Relaxed structures: NiSi2 on Si(110), with segregated B

The contact is strained to fit the semiconductor's face, in one or more orientations, and the learned potential PET-MAD chose the terminations. DFT then relaxed each cell, with the semiconductor's middle held.

A periodic cell with two interfaces (B2Ni14Si78), relaxed in r2SCAN:
94
Lattice="3.8464 5.4397 0 -3.8464 5.4397 0 -3.8721 -0.0573 37.7884" pbc="T T T"
Si -1.923 2.72 0
Si 1.923 2.72 0
Si 0 4.08 0
Si 0 9.519 0
Si -3.846 5.44 1.923
Si 0 5.44 1.923
Si -1.923 6.8 1.923
Si 1.923 6.8 1.923
Si -1.923 2.72 3.846
Si 0 4.08 3.846
Si -1.923 8.159 3.846
Si 0 9.519 3.846
Si -3.85 5.428 5.778
Si -0.001 5.428 5.778
Si -1.926 6.788 5.751
Si 1.921 6.818 5.821
Si -1.927 8.191 7.632
Si -0.026 4.069 7.712
Si 0.018 9.508 7.711
Si -1.927 2.623 7.863
Si -4.048 5.598 9.508
Si 0.191 5.598 9.508
Si -1.929 6.726 9.461
B 1.918 6.774 9.492
Si -1.929 2.596 11.12
Si -1.929 8.133 11.345
Si -3.825 4.117 11.367
Si -0.033 4.118 11.367
Si -1.935 1.364 13.193
Si -1.937 4.205 13.322
Si -1.935 6.781 13.278
Ni -3.855 5.423 13.358
Ni -0.018 5.423 13.358
Si -1.937 9.666 13.372
Ni -1.936 2.75 15.149
Si -3.862 6.872 15.108
Si -0.011 6.872 15.108
Si -3.857 4.086 15.207
Si -0.015 4.086 15.206
Ni -1.936 8.192 15.191
Si -1.937 1.379 17.03
Si -1.937 4.168 17.019
Si -1.937 9.608 17.039
Ni -3.859 5.511 17.059
Ni -0.015 5.511 17.059
Si -1.937 6.819 17.052
Ni -1.939 2.791 18.897
Si -3.862 4.106 18.911
Si -0.016 4.106 18.911
Si -3.862 6.896 18.913
Si -0.016 6.896 18.913
Ni -1.939 8.231 18.928
Si -1.941 1.372 20.768
Si -1.941 4.162 20.785
Ni -3.865 5.505 20.765
Ni -0.017 5.505 20.765
Si -1.941 6.812 20.791
Si -1.941 9.602 20.806
Ni -1.942 2.74 22.628
Si -3.867 4.072 22.609
Si -0.016 4.071 22.609
Si -3.863 6.86 22.711
Si -0.021 6.86 22.711
Ni -1.942 8.177 22.669
Si -1.944 4.209 24.444
Si -1.942 1.32 24.531
Ni -3.871 5.404 24.456
Ni -0.016 5.404 24.456
Si -1.944 9.628 24.493
Si -1.942 6.783 24.617
Si -3.894 4.085 26.438
Si 0.009 4.086 26.439
Si -1.941 2.665 26.464
Si -1.941 8.005 26.688
Si -3.67 5.563 28.293
Si -0.217 5.562 28.294
Si -5.791 6.687 28.338
B -1.944 6.736 28.31
Si -1.945 8.022 29.937
Si -3.889 4.025 30.083
Si -3.847 9.464 30.084
Si -1.945 2.709 30.165
Si -3.868 5.378 32.016
Si -0.024 5.378 32.016
Si -5.793 6.736 32.039
Si -1.946 6.766 31.97
Si -1.949 2.662 33.942
Si -3.872 4.022 33.942
Si -1.949 8.102 33.942
Si -3.872 9.462 33.942
Si -3.872 5.382 35.865
Si -0.026 5.382 35.865
Si -5.795 6.742 35.865
Si -1.949 6.742 35.865

A periodic cell with two interfaces (B2Ni21Si118), relaxed in r2SCAN:
141
Lattice="3.8464 5.4397 0 -7.6929 5.4397 0 -3.8672 -0.0213 38.0214" pbc="T T T"
Si -1.923 2.72 0
Si 1.923 2.72 0
Si -3.846 4.08 0
Si 0 4.08 0
Si -1.923 8.159 0
Si -3.846 9.519 0
Si -1.923 1.36 1.923
Si -7.693 5.44 1.923
Si -3.846 5.44 1.923
Si 0 5.44 1.923
Si -5.77 6.8 1.923
Si -1.923 6.8 1.923
Si -1.923 2.72 3.846
Si -3.846 4.08 3.846
Si 0 4.08 3.846
Si -5.77 8.159 3.846
Si -1.923 8.16 3.846
Si -3.846 9.519 3.846
Si -1.933 1.378 5.813
Si -3.831 5.432 5.766
Si -0.011 5.429 5.788
Si -7.708 5.451 5.759
Si -5.767 6.79 5.767
Si -1.922 6.812 5.773
Si -3.794 4.036 7.663
Si -0.039 4.074 7.73
Si -5.784 8.199 7.657
Si -1.929 8.209 7.679
Si -3.866 9.56 7.697
Si -1.919 2.593 7.864
B -1.94 1.324 9.504
Si -3.848 5.51 9.477
Si -7.93 5.628 9.515
Si -5.825 6.778 9.522
Si 0.199 5.589 9.551
Si -1.86 6.793 9.551
Si -1.985 2.484 11.187
Si -0.067 4.013 11.331
Si -3.711 4.142 11.344
Si -5.789 8.125 11.444
Si -1.895 8.283 11.363
Si -3.839 9.632 11.378
Si -7.926 5.672 13.283
Si -5.409 6.535 13.277
Ni -2.138 1.611 13.403
Si -1.552 3.865 13.42
Si 1.046 4.817 13.396
Ni -3.497 5.148 13.436
Si -2.861 7.382 13.401
Si -4.055 2.893 13.486
Ni -4.76 8.827 13.451
Si -6.057 8.338 15.238
Si -3.426 9.286 15.227
Si -0.869 2.04 15.261
Ni -0.246 4.3 15.315
Si -4.767 4.706 15.281
Si -2.175 5.646 15.263
Ni -6.66 6.092 15.267
Si 0.399 6.532 15.267
Ni -1.544 7.879 15.32
Si -4.077 2.928 17.149
Si -1.552 3.822 17.149
Si 1.068 4.756 17.145
Si -7.973 5.631 17.127
Si -5.349 6.557 17.129
Ni -4.737 8.814 17.132
Ni -2.165 1.576 17.169
Ni -3.463 5.174 17.175
Si -2.854 7.429 17.15
Si -3.476 1.102 19.02
Si -0.854 2.032 19.02
Ni -5.39 2.457 19.02
Si -7.277 3.836 19.02
Ni -0.235 4.289 19.021
Si -4.779 4.713 19.02
Si -2.147 5.643 19.02
Ni -6.661 6.093 19.021
Si -6.044 8.349 19.02
Ni -2.166 1.575 20.87
Si -4.077 2.927 20.89
Si -1.554 3.821 20.889
Si 1.068 4.756 20.894
Ni -3.463 5.174 20.866
Si -7.974 5.629 20.912
Si -5.35 6.557 20.911
Si -2.856 7.429 20.888
Ni -4.738 8.813 20.907
Ni -5.392 2.439 22.717
Ni -0.247 4.299 22.721
Si -3.45 1.09 22.767
Si -0.869 2.04 22.775
Si -7.273 3.846 22.809
Si -4.77 4.705 22.754
Si -2.174 5.646 22.773
Ni -6.662 6.091 22.77
Si -6.06 8.336 22.797
Si -4.055 2.891 24.546
Ni -2.141 1.607 24.629
Si -1.553 3.861 24.613
Ni -3.499 5.145 24.597
Si -2.865 7.378 24.632
Ni -4.763 8.824 24.582
Si -6.648 10.254 24.637
Si -7.931 5.668 24.751
Si -5.409 6.532 24.755
Si -5.794 8.116 26.586
Si -5.747 2.836 26.669
Si -0.073 4.003 26.698
Si -3.715 4.132 26.686
Si -7.69 4.184 26.652
Si -1.99 2.474 26.844
Si -7.939 5.617 28.513
Si 0.19 5.578 28.477
B -9.643 6.751 28.523
Si -5.835 6.767 28.505
Si -1.869 6.781 28.476
Si -3.858 5.501 28.551
Si -1.931 2.58 30.161
Si -5.787 2.757 30.346
Si -7.725 4.106 30.328
Si -7.744 9.5 30.296
Si -3.806 4.022 30.362
Si -5.797 8.187 30.369
Si -0.025 5.413 32.237
Si -9.641 6.801 32.21
Si -1.938 6.794 32.25
Si -7.724 5.433 32.265
Si -3.847 5.416 32.258
Si -5.783 6.772 32.255
Si -5.79 2.699 34.175
Si -1.944 2.699 34.175
Si -7.714 4.059 34.175
Si -3.867 4.059 34.175
Si -5.79 8.138 34.175
Si -7.714 9.498 34.175
Si -7.714 5.418 36.098
Si -3.867 5.418 36.098
Si -0.021 5.418 36.098
Si -9.637 6.778 36.098
Si -5.79 6.778 36.098
Si -1.944 6.778 36.098

A periodic cell with two interfaces (B4Ni36Si162), relaxed in r2SCAN:
202
Lattice="0 5.4397 0 -15.3857 0 0 -6.662 2.5922 39.4977" pbc="T T T"
Si -13.462 2.72 0
Si -9.616 2.72 0
Si -5.77 2.72 0
Si -1.923 2.72 0
Si -11.539 4.08 0
Si -7.693 4.08 0
Si -3.846 4.08 0
Si 0 4.08 0
Si -13.462 1.36 1.923
Si -9.616 1.36 1.923
Si -5.77 1.36 1.923
Si -1.923 1.36 1.923
Si -15.386 5.44 1.923
Si -11.539 5.44 1.923
Si -7.693 5.44 1.923
Si -3.846 5.44 1.923
Si -13.463 2.72 3.846
Si -9.616 2.72 3.846
Si -5.77 2.72 3.846
Si -1.923 2.72 3.846
Si -15.386 4.08 3.846
Si -11.539 4.08 3.846
Si -7.693 4.08 3.846
Si -3.846 4.08 3.846
Si -13.434 1.346 5.77
Si -5.781 1.346 5.751
Si -9.638 1.357 5.763
Si -1.895 1.355 5.771
Si -15.352 5.419 5.785
Si -11.532 5.395 5.798
Si -7.726 5.436 5.772
Si -3.83 5.464 5.763
Si -5.78 2.81 7.585
Si -13.387 2.649 7.731
Si -9.663 2.649 7.726
Si -1.911 2.747 7.676
Si -15.325 4.024 7.705
Si -7.747 4.06 7.693
Si -3.834 4.103 7.682
Si -11.525 4.087 7.784
B -11.519 5.253 9.426
Si -13.156 1.065 9.509
Si -9.865 1.066 9.508
Si -5.797 1.479 9.457
Si -1.882 1.383 9.578
Si -15.305 5.448 9.575
Si -7.707 5.487 9.567
Si -3.896 5.541 9.551
Si -11.537 4.361 11.296
Si -12.631 2.134 11.547
Si -10.2 2.23 11.523
Si -5.665 2.489 11.574
Si -15.568 4.306 11.605
Si -7.222 4.379 11.585
Si -4.717 4.739 11.627
Si -17.187 2.427 11.683
B -2.187 4.452 12.19
Ni -3.63 3.26 12.91
Ni -8.818 3.383 12.932
Ni -13.847 3.458 12.904
Ni -11.382 6.057 12.904
Ni -6.104 6.061 12.933
Ni -16.559 5.999 12.978
Si -15.177 1.982 14.143
Si -12.647 2.001 14.206
Si -10.051 1.965 14.19
Si -7.492 1.967 14.175
Si -15.153 4.732 14.24
Si -10.072 4.739 14.23
Si -7.499 4.737 14.18
Si -17.766 1.919 14.303
Si -4.906 1.953 14.287
Si -17.78 4.673 14.33
Si -12.609 4.741 14.277
Si -4.901 4.691 14.282
Ni -16.452 3.318 15.616
Ni -11.329 3.333 15.619
Ni -6.219 3.34 15.604
Ni -8.773 6.071 15.631
Ni -3.648 6.025 15.715
Ni -13.894 6.086 15.663
Si -17.731 1.959 17.012
Si -15.185 1.972 16.988
Si -12.609 1.993 16.989
Si -10.054 1.983 16.976
Si -7.487 1.977 16.964
Si -4.938 1.975 16.996
Si -17.729 4.669 17.028
Si -15.181 4.7 16.983
Si -12.614 4.696 16.974
Si -10.045 4.699 16.959
Si -7.489 4.7 16.968
Si -4.943 4.667 17.015
Ni -8.766 3.343 18.348
Ni -13.901 3.337 18.361
Ni -3.639 3.309 18.373
Ni -16.453 6.043 18.394
Ni -11.329 6.048 18.352
Ni -6.215 6.05 18.371
Si -12.619 1.962 19.734
Si -10.045 1.98 19.718
Si -7.489 1.982 19.729
Si -12.619 4.694 19.73
Si -10.049 4.692 19.727
Si -7.489 4.685 19.742
Si -4.92 4.686 19.743
Si -17.749 1.953 19.767
Si -15.175 1.971 19.75
Si -4.92 1.951 19.757
Si -17.745 4.68 19.757
Si -15.175 4.679 19.755
Ni -16.465 3.324 21.132
Ni -11.341 3.329 21.091
Ni -6.194 3.322 21.114
Ni -13.893 6.036 21.123
Ni -3.643 6.028 21.137
Ni -8.77 6.063 21.112
Si -15.185 1.942 22.495
Si -17.742 1.952 22.508
Si -12.612 1.964 22.497
Si -10.064 1.975 22.474
Si -7.472 1.96 22.491
Si -4.922 1.956 22.522
Si -17.75 4.674 22.526
Si -15.182 4.679 22.51
Si -12.614 4.674 22.502
Si -10.067 4.706 22.458
Si -7.465 4.707 22.471
Si -4.922 4.675 22.519
Ni -13.903 3.291 23.823
Ni -8.763 3.352 23.771
Ni -19.024 3.305 23.855
Ni -16.467 6.045 23.865
Ni -6.192 6.038 23.885
Ni -11.346 6.059 23.87
Si -10.034 2.023 25.184
Si -7.507 1.986 25.202
Si -15.189 4.638 25.209
Si -12.647 4.65 25.246
Si -10.018 4.706 25.157
Si -7.513 4.689 25.205
Si -15.153 1.942 25.281
Si -17.746 1.973 25.296
Si -12.621 1.958 25.342
Si -4.92 1.972 25.316
Si -17.727 4.641 25.253
Si -4.912 4.641 25.309
Ni -11.243 3.384 26.51
Ni -16.42 3.326 26.584
Ni -6.311 3.322 26.557
Ni -13.955 5.926 26.582
Ni -18.976 5.994 26.558
Ni -8.788 6.122 26.577
B -10.231 4.932 27.296
Si -10.617 6.957 27.806
Si -7.7 4.644 27.862
Si -5.194 5.008 27.906
Si -12.236 5.076 27.883
Si -6.755 6.895 27.917
Si -15.173 7.247 27.943
Si -17.604 7.16 27.966
Si -16.277 5.024 28.194
Si -10.54 2.565 29.912
Si -8.527 3.848 29.94
Si -20.103 3.9 29.926
Si -12.504 3.94 29.916
Si -6.627 2.468 30.035
Si -17.945 2.881 29.983
Si -14.654 2.882 29.982
B -16.293 4.135 30.065
Si -16.287 5.301 31.709
Si -20.066 5.328 31.801
Si -8.592 5.286 31.811
Si -12.487 5.364 31.788
Si -10.515 6.642 31.818
Si -18.15 6.739 31.768
Si -14.425 6.74 31.762
Si -6.646 6.579 31.909
Si -18.176 2.593 33.732
Si -14.38 2.603 33.725
Si -10.534 2.595 33.725
Si -6.648 2.604 33.744
Si -8.599 3.926 33.734
Si -20.089 3.954 33.725
Si -16.282 3.995 33.698
Si -12.463 3.972 33.711
Si -20.125 5.312 35.651
Si -16.278 5.312 35.651
Si -12.432 5.312 35.651
Si -8.585 5.312 35.651
Si -18.201 6.672 35.651
Si -14.355 6.672 35.651
Si -10.508 6.672 35.651
Si -6.662 6.672 35.651
Si -18.201 2.592 37.575
Si -14.355 2.592 37.575
Si -10.508 2.592 37.575
Si -6.662 2.592 37.575
Si -20.125 3.952 37.575
Si -16.278 3.952 37.575
Si -12.432 3.952 37.575
Si -8.585 3.952 37.575
